Relaxed structures: Pm-3m ZrIr3(110) on C2/m Hf2Te(001)

4 cells of ZrIr3(110) on 3 of Hf2Te(001), with [1-1-2] along [1-30]; the film is strained by +0.5% and −3.9% in the plane and +1.6% along its normal. The learned potential PET-MAD placed the film on the substrate, for up to three pairs of terminations. DFT then relaxed up to 6 Å on each side of the interface, with the rest of the substrate held and the rest of the film rigid, and the same atoms of each slab alone.

The interface (48 Hf, 60 Ir, 24 Te and 20 Zr atoms), relaxed in r2SCAN+rVV10:
152
Lattice="-5.6021 -7.5784 0 5.6021 -7.5784 0 0 0 46.08" pbc="T T F"
Te 0 -13.094 6.927
Te -1.867 -5.516 6.927
Te 1.868 -5.516 6.927
Hf -1.869 -10.977 7.322
Hf 1.865 -10.977 7.322
Hf -0.002 -3.398 7.322
Te -3.733 -8.817 7.608
Te 0.001 -8.817 7.608
Te 3.736 -8.817 7.608
Hf -3.735 -6.247 9.141
Hf 0 -6.247 9.141
Hf 3.735 -6.247 9.141
Hf -0.001 -11.352 9.585
Hf -1.868 -3.774 9.585
Hf 1.866 -3.774 9.585
Hf -1.867 -8.895 9.94
Hf 1.868 -8.895 9.94
Hf 0 -1.317 9.94
Hf 0 -13.929 11.498
Hf -1.867 -6.351 11.498
Hf 1.867 -6.351 11.498
Hf -1.867 -11.478 11.899
Hf 1.867 -11.478 11.899
Hf 0 -3.9 11.899
Hf -3.735 -9.036 12.305
Hf 0 -9.036 12.305
Hf 3.735 -9.036 12.305
Te -3.735 -6.419 13.759
Te 0 -6.419 13.759
Te 3.735 -6.419 13.759
Te -1.867 -9.675 14.447
Te 1.867 -9.675 14.447
Te 0 -2.097 14.447
Hf 0 -11.891 14.472
Hf -1.867 -4.313 14.472
Hf 1.867 -4.313 14.472
Te 0 -13.209 17.042
Hf -1.867 -10.993 17.018
Hf 1.867 -10.993 17.018
Te -1.867 -5.63 17.042
Te 1.867 -5.63 17.042
Hf 0 -3.414 17.018
Te -3.735 -8.887 17.73
Te 0 -8.887 17.73
Te 3.735 -8.887 17.73
Hf -3.735 -6.27 19.184
Hf 0 -6.27 19.184
Hf 3.735 -6.27 19.184
Hf 0 -11.406 19.59
Hf -1.867 -3.828 19.59
Hf 1.867 -3.828 19.59
Hf -1.867 -8.955 19.991
Hf 1.867 -8.955 19.991
Hf 0 -1.376 19.991
Hf 0 -13.866 21.531
Hf -1.842 -6.291 21.608
Hf 1.841 -6.291 21.607
Hf -1.838 -11.413 21.958
Hf 1.837 -11.414 21.958
Hf -0.001 -3.866 21.986
Hf 0 -8.89 22.181
Hf -3.787 -8.958 22.275
Hf 3.786 -8.957 22.276
Te -3.815 -6.367 23.772
Te 3.814 -6.366 23.772
Te -0.001 -6.149 24.125
Te -1.811 -9.39 24.187
Te 1.809 -9.39 24.187
Te -0.001 -2.213 24.409
Hf -0.001 -11.75 24.871
Hf -2.291 -4.261 25.137
Hf 2.289 -4.261 25.137
Ir -4.133 -6.085 26.436
Ir 4.128 -6.085 26.436
Ir -1.367 -6.278 26.549
Ir 1.362 -6.278 26.55
Ir -1.489 -10.073 26.607
Ir 1.484 -10.073 26.607
Ir -1.395 -2.311 26.619
Ir 1.39 -2.311 26.62
Ir -2.772 -4.325 27.918
Zr -0.003 -4.309 27.91
Ir 2.767 -4.325 27.918
Zr -0.003 -11.912 27.998
Zr -0.003 -8.178 27.999
Ir -2.794 -8.067 27.959
Ir 2.788 -8.067 27.959
Zr -0.003 -0.384 27.967
Ir -1.408 -10.005 29.363
Ir 1.403 -10.005 29.364
Ir -4.189 -6.183 29.351
Ir -1.381 -6.208 29.365
Ir 1.376 -6.208 29.365
Ir 4.183 -6.183 29.351
Ir -1.386 -2.389 29.36
Ir 1.381 -2.389 29.361
Ir -0.003 -11.879 30.776
Zr -2.804 -8.092 30.76
Ir -0.003 -8.105 30.773
Zr 2.797 -8.092 30.76
Zr -2.788 -4.302 30.778
Ir -0.003 -4.294 30.76
Zr 2.782 -4.302 30.778
Ir -0.003 -0.506 30.765
Ir -1.403 -9.985 32.187
Ir 1.397 -9.987 32.19
Ir -4.205 -6.197 32.19
Ir -1.403 -6.196 32.187
Ir 1.397 -6.197 32.19
Ir 4.199 -6.196 32.187
Ir -1.403 -2.407 32.187
Ir 1.397 -2.408 32.19
Zr -0.004 -11.88 33.605
Ir -2.805 -8.091 33.605
Zr -0.004 -8.091 33.605
Ir 2.797 -8.091 33.605
Ir -2.805 -4.301 33.605
Zr -0.004 -4.302 33.605
Ir 2.797 -4.302 33.605
Zr -0.004 -0.513 33.605
Ir -1.392 -9.987 35.012
Ir 1.388 -9.986 35.01
Ir -4.214 -6.197 35.01
Ir -1.392 -6.198 35.012
Ir 1.388 -6.197 35.01
Ir 4.21 -6.198 35.012
Ir -1.392 -2.409 35.012
Ir 1.388 -2.408 35.01
Zr -2.806 -8.091 36.412
Zr 2.796 -8.091 36.412
Zr -2.806 -4.302 36.412
Zr 2.796 -4.302 36.412
Ir 0 -11.881 36.476
Ir 0 -8.092 36.476
Ir 0 -4.303 36.476
Ir 0 -0.513 36.476
Ir -1.393 -9.988 37.883
Ir 1.392 -9.988 37.889
Ir -4.21 -6.199 37.889
Ir -1.393 -6.199 37.883
Ir 1.392 -6.199 37.889
Ir 4.209 -6.199 37.883
Ir -1.393 -2.41 37.883
Ir 1.392 -2.41 37.889
Ir -2.801 -8.092 39.121
Ir 2.801 -8.092 39.121
Ir -2.801 -4.302 39.121
Ir 2.801 -4.302 39.121
Zr -0.004 -11.881 39.197
Zr -0.004 -8.092 39.197
Zr -0.004 -4.303 39.197
Zr -0.004 -0.514 39.197

The strained slab of Pm-3m ZrIr3(110) alone (60 Ir and 20 Zr atoms), relaxed in r2SCAN+rVV10:
80
Lattice="-5.6021 -7.5784 0 5.6021 -7.5784 0 0 0 25.6" pbc="T T F"
Ir -1.423 -10 6.526
Ir 1.411 -10 6.526
Ir -4.191 -6.21 6.526
Ir -1.423 -6.211 6.526
Ir 1.411 -6.21 6.526
Ir 4.179 -6.211 6.526
Ir -1.423 -2.421 6.526
Ir 1.411 -2.421 6.526
Zr -0.006 -11.894 7.783
Ir -2.807 -8.105 7.79
Zr -0.006 -8.105 7.783
Ir 2.795 -8.105 7.79
Ir -2.807 -4.316 7.79
Zr -0.006 -4.316 7.783
Ir 2.795 -4.316 7.79
Zr -0.006 -0.527 7.783
Ir -1.409 -10 9.227
Ir 1.397 -10 9.227
Ir -4.205 -6.21 9.227
Ir -1.409 -6.21 9.227
Ir 1.397 -6.211 9.227
Ir 4.193 -6.211 9.227
Ir -1.409 -2.421 9.227
Ir 1.397 -2.421 9.227
Ir -0.006 -11.894 10.636
Zr -2.807 -8.105 10.643
Ir -0.006 -8.105 10.636
Zr 2.795 -8.105 10.643
Zr -2.807 -4.316 10.643
Ir -0.006 -4.316 10.636
Zr 2.795 -4.316 10.643
Ir -0.006 -0.527 10.636
Ir -1.406 -9.999 12.047
Ir 1.394 -10.001 12.05
Ir -4.208 -6.211 12.05
Ir -1.406 -6.21 12.047
Ir 1.394 -6.211 12.05
Ir 4.196 -6.21 12.047
Ir -1.406 -2.421 12.047
Ir 1.394 -2.422 12.05
Zr -0.007 -11.894 13.464
Ir -2.808 -8.105 13.464
Zr -0.007 -8.105 13.464
Ir 2.794 -8.105 13.464
Ir -2.808 -4.315 13.464
Zr -0.007 -4.316 13.464
Ir 2.794 -4.315 13.464
Zr -0.007 -0.527 13.464
Ir -1.395 -10.001 14.871
Ir 1.385 -10 14.87
Ir -4.217 -6.211 14.87
Ir -1.395 -6.212 14.871
Ir 1.385 -6.211 14.87
Ir 4.207 -6.212 14.871
Ir -1.395 -2.423 14.871
Ir 1.385 -2.422 14.87
Ir -0.003 -11.895 16.335
Zr -2.809 -8.105 16.271
Ir -0.003 -8.106 16.335
Zr 2.793 -8.105 16.271
Zr -2.809 -4.316 16.271
Ir -0.003 -4.317 16.335
Zr 2.793 -4.316 16.271
Ir -0.003 -0.527 16.335
Ir -1.396 -10.002 17.742
Ir 1.388 -10.002 17.748
Ir -4.214 -6.213 17.748
Ir -1.396 -6.213 17.742
Ir 1.388 -6.213 17.748
Ir 4.206 -6.213 17.742
Ir -1.396 -2.424 17.742
Ir 1.388 -2.424 17.748
Ir -2.805 -8.105 18.981
Ir 2.797 -8.106 18.981
Ir -2.805 -4.316 18.981
Ir 2.797 -4.316 18.981
Zr -0.007 -11.895 19.056
Zr -0.007 -8.106 19.056
Zr -0.007 -4.317 19.056
Zr -0.007 -0.528 19.056

The interface (48 Hf, 60 Ir, 24 Te and 20 Zr atoms), relaxed in r2SCAN+rVV10:
152
Lattice="-5.6021 -7.5784 0 5.6021 -7.5784 0 0 0 46.08" pbc="T T F"
Te 0 -13.094 6.785
Te -1.867 -5.516 6.785
Te 1.868 -5.516 6.785
Hf -1.869 -10.977 7.181
Hf 1.865 -10.977 7.181
Hf -0.002 -3.398 7.181
Te -3.733 -8.817 7.467
Te 0.001 -8.817 7.467
Te 3.736 -8.817 7.467
Hf -3.735 -6.247 9
Hf 0 -6.247 9
Hf 3.735 -6.247 9
Hf -0.001 -11.352 9.444
Hf -1.868 -3.774 9.444
Hf 1.866 -3.774 9.444
Hf -1.867 -8.895 9.798
Hf 1.868 -8.895 9.798
Hf 0 -1.317 9.798
Hf 0 -13.929 11.356
Hf -1.867 -6.351 11.356
Hf 1.867 -6.351 11.356
Hf -1.867 -11.478 11.758
Hf 1.867 -11.478 11.758
Hf 0 -3.9 11.758
Hf -3.735 -9.036 12.164
Hf 0 -9.036 12.164
Hf 3.735 -9.036 12.164
Te -3.735 -6.419 13.618
Te 0 -6.419 13.618
Te 3.735 -6.419 13.618
Hf 0 -11.891 14.33
Te -1.867 -9.675 14.305
Te 1.867 -9.675 14.305
Hf -1.867 -4.313 14.33
Hf 1.867 -4.313 14.33
Te 0 -2.097 14.305
Te 0 -13.209 16.901
Hf -1.867 -10.993 16.876
Hf 1.867 -10.993 16.876
Te -1.867 -5.63 16.901
Te 1.867 -5.63 16.901
Hf 0 -3.414 16.876
Te -3.735 -8.887 17.589
Te 0 -8.887 17.589
Te 3.735 -8.887 17.589
Hf -3.735 -6.27 19.043
Hf 0 -6.27 19.043
Hf 3.735 -6.27 19.043
Hf 0 -11.406 19.449
Hf -1.867 -3.828 19.449
Hf 1.867 -3.828 19.449
Hf -1.867 -8.955 19.85
Hf 1.867 -8.955 19.85
Hf 0 -1.376 19.85
Hf -0.016 -13.876 21.411
Hf -1.867 -6.283 21.435
Hf 1.883 -6.297 21.411
Hf 1.813 -11.417 21.765
Hf 0.054 -3.839 21.765
Hf -1.867 -11.418 21.852
Hf 3.735 -9.039 22.141
Hf -3.765 -8.935 22.17
Hf 0.029 -8.935 22.17
Te 3.735 -6.586 23.665
Te -3.802 -6.251 23.696
Te 0.067 -6.251 23.697
Te 1.915 -9.824 24.239
Te -0.049 -2.247 24.24
Te -1.867 -9.336 24.273
Hf -0.3 -11.833 24.474
Hf 2.167 -4.254 24.474
Hf -1.868 -4.631 25.344
Ir 3.734 -5.686 26.173
Ir -1.868 -10.563 26.577
Ir 3.734 -10.044 26.771
Zr -4.693 -6.52 26.789
Zr 0.957 -6.52 26.789
Zr 0.947 -10.191 26.911
Ir -1.868 -6.628 26.883
Zr 0.918 -2.613 26.911
Ir -3.267 -4.583 27.996
Ir -0.469 -4.583 27.996
Ir -0.439 -12.166 28.171
Ir -3.25 -8.399 28.167
Ir -0.486 -8.399 28.167
Ir 2.375 -8.331 28.21
Ir 2.305 -4.587 28.172
Ir -0.509 -0.753 28.21
Ir -4.648 -6.469 29.544
Ir 0.913 -6.469 29.543
Zr -1.868 -10.278 29.604
Ir 0.956 -10.266 29.603
Zr -1.868 -6.441 29.628
Zr 3.734 -6.438 29.618
Zr -1.868 -2.727 29.607
Ir 0.91 -2.688 29.603
Ir -0.451 -12.152 31.006
Ir -3.266 -8.364 31.017
Ir -0.47 -8.364 31.017
Ir 2.331 -8.363 31.02
Ir -3.271 -4.582 31.02
Ir -0.465 -4.582 31.02
Ir 2.317 -4.573 31.006
Ir -0.466 -0.784 31.02
Ir -1.868 -10.261 32.428
Zr 0.932 -10.261 32.428
Zr -4.67 -6.472 32.428
Ir -1.868 -6.472 32.428
Zr 0.932 -6.472 32.428
Ir 3.734 -6.472 32.428
Ir -1.868 -2.682 32.428
Zr 0.932 -2.683 32.428
Ir -0.467 -12.157 33.846
Ir -3.267 -8.366 33.843
Ir -0.467 -8.367 33.846
Ir 2.335 -8.366 33.843
Ir -3.267 -4.577 33.843
Ir -0.467 -4.578 33.846
Ir 2.335 -4.577 33.843
Ir -0.467 -0.789 33.846
Zr -1.869 -10.26 35.245
Ir 0.934 -10.262 35.24
Ir -4.668 -6.472 35.24
Zr -1.869 -6.471 35.245
Ir 0.934 -6.472 35.24
Zr 3.733 -6.471 35.245
Zr -1.869 -2.682 35.245
Ir 0.934 -2.683 35.24
Ir -0.455 -12.157 36.654
Ir -3.277 -8.367 36.655
Ir -0.455 -8.368 36.654
Ir 2.325 -8.367 36.655
Ir -3.277 -4.577 36.655
Ir -0.455 -4.579 36.654
Ir 2.325 -4.577 36.655
Ir -0.455 -0.79 36.654
Ir -1.865 -10.261 38.077
Zr 0.936 -10.261 38.1
Zr -4.666 -6.472 38.1
Ir -1.865 -6.472 38.077
Zr 0.936 -6.472 38.1
Ir 3.737 -6.472 38.077
Ir -1.865 -2.682 38.077
Zr 0.936 -2.683 38.1
Ir -0.506 -12.156 39.347
Ir -3.219 -8.37 39.346
Ir -0.506 -8.367 39.347
Ir 2.384 -8.37 39.346
Ir -3.218 -4.58 39.346
Ir -0.506 -4.577 39.347
Ir 2.384 -4.58 39.346
Ir -0.506 -0.788 39.347

The strained slab of Pm-3m ZrIr3(110) alone (60 Ir and 20 Zr atoms), relaxed in r2SCAN+rVV10:
80
Lattice="-5.6021 -7.5784 0 5.6021 -7.5784 0 0 0 25.6" pbc="T T F"
Zr 0.931 -10.284 6.546
Zr -4.671 -6.495 6.546
Zr 0.931 -6.495 6.546
Zr 0.931 -2.705 6.546
Ir -1.87 -10.285 6.604
Ir -1.87 -6.495 6.604
Ir 3.732 -6.495 6.604
Ir -1.87 -2.706 6.604
Ir -0.478 -12.179 7.831
Ir -3.262 -8.39 7.832
Ir -0.478 -8.39 7.831
Ir 2.34 -8.39 7.832
Ir -3.262 -4.6 7.833
Ir -0.478 -4.6 7.831
Ir 2.34 -4.601 7.833
Ir -0.477 -0.811 7.831
Ir 0.931 -10.284 9.248
Ir -4.671 -6.495 9.248
Ir 0.931 -6.495 9.248
Ir 0.931 -2.706 9.248
Zr -1.87 -10.284 9.334
Zr -1.87 -6.495 9.334
Zr 3.732 -6.495 9.334
Zr -1.87 -2.705 9.334
Ir -0.46 -12.179 10.727
Ir -3.281 -8.39 10.727
Ir -0.459 -8.39 10.727
Ir 2.321 -8.39 10.727
Ir -3.281 -4.6 10.727
Ir -0.46 -4.6 10.727
Ir 2.321 -4.6 10.727
Ir -0.459 -0.811 10.727
Ir -1.871 -10.284 12.139
Zr 0.93 -10.284 12.139
Zr -4.672 -6.495 12.139
Ir -1.871 -6.494 12.139
Zr 0.93 -6.495 12.139
Ir 3.731 -6.494 12.139
Ir -1.871 -2.705 12.139
Zr 0.93 -2.706 12.139
Ir -0.47 -12.18 13.557
Ir -3.27 -8.389 13.554
Ir -0.47 -8.39 13.557
Ir 2.332 -8.389 13.554
Ir -3.27 -4.6 13.554
Ir -0.47 -4.601 13.557
Ir 2.332 -4.6 13.554
Ir -0.47 -0.812 13.557
Zr -1.871 -10.283 14.956
Ir 0.932 -10.284 14.95
Ir -4.67 -6.495 14.95
Zr -1.871 -6.494 14.956
Ir 0.932 -6.495 14.95
Zr 3.731 -6.494 14.956
Zr -1.871 -2.705 14.956
Ir 0.932 -2.706 14.95
Ir -0.457 -12.18 16.365
Ir -3.28 -8.389 16.366
Ir -0.457 -8.391 16.365
Ir 2.322 -8.389 16.366
Ir -3.28 -4.6 16.366
Ir -0.457 -4.602 16.365
Ir 2.322 -4.6 16.366
Ir -0.457 -0.812 16.365
Ir -1.867 -10.284 17.788
Zr 0.934 -10.284 17.811
Zr -4.668 -6.495 17.811
Ir -1.867 -6.494 17.788
Zr 0.934 -6.495 17.811
Ir 3.735 -6.494 17.788
Ir -1.867 -2.705 17.788
Zr 0.934 -2.705 17.811
Ir -0.509 -12.178 19.057
Ir -3.221 -8.392 19.056
Ir -0.509 -8.389 19.057
Ir 2.381 -8.392 19.056
Ir -3.221 -4.603 19.056
Ir -0.509 -4.6 19.057
Ir 2.381 -4.603 19.056
Ir -0.509 -0.811 19.057
